Relaxed crystal structures

CaMgH (P4/nmm), relaxed in r2SCAN:
{"group": "P4/nmm", "origin": 2, "cell": {"a": 3.818, "c": 8.614}, "sites": [["H", "2a", 0.75, 0.25, 0], ["Ca", "2c", 0.25, 0.25, 0.1436], ["Mg", "2c", 0.25, 0.25, 0.5845]]}

LiScH (P4/nmm), relaxed in r2SCAN:
{"group": "P4/nmm", "origin": 2, "cell": {"a": 3.323, "c": 8.529}, "sites": [["H", "2a", 0.75, 0.25, 0], ["Sc", "2c", 0.25, 0.25, 0.1307], ["Li", "2c", 0.25, 0.25, 0.5983]]}

LiCa2AlH2 (P-4m2), relaxed in r2SCAN:
{"group": "P-4m2", "cell": {"a": 3.844, "c": 8.015}, "sites": [["H", "1a", 0, 0, 0], ["H", "1b", 0.5, 0.5, 0], ["Li", "1c", 0.5, 0.5, 0.5], ["Al", "1d", 0, 0, 0.5], ["Ca", "2g", 0, 0.5, 0.1581]]}
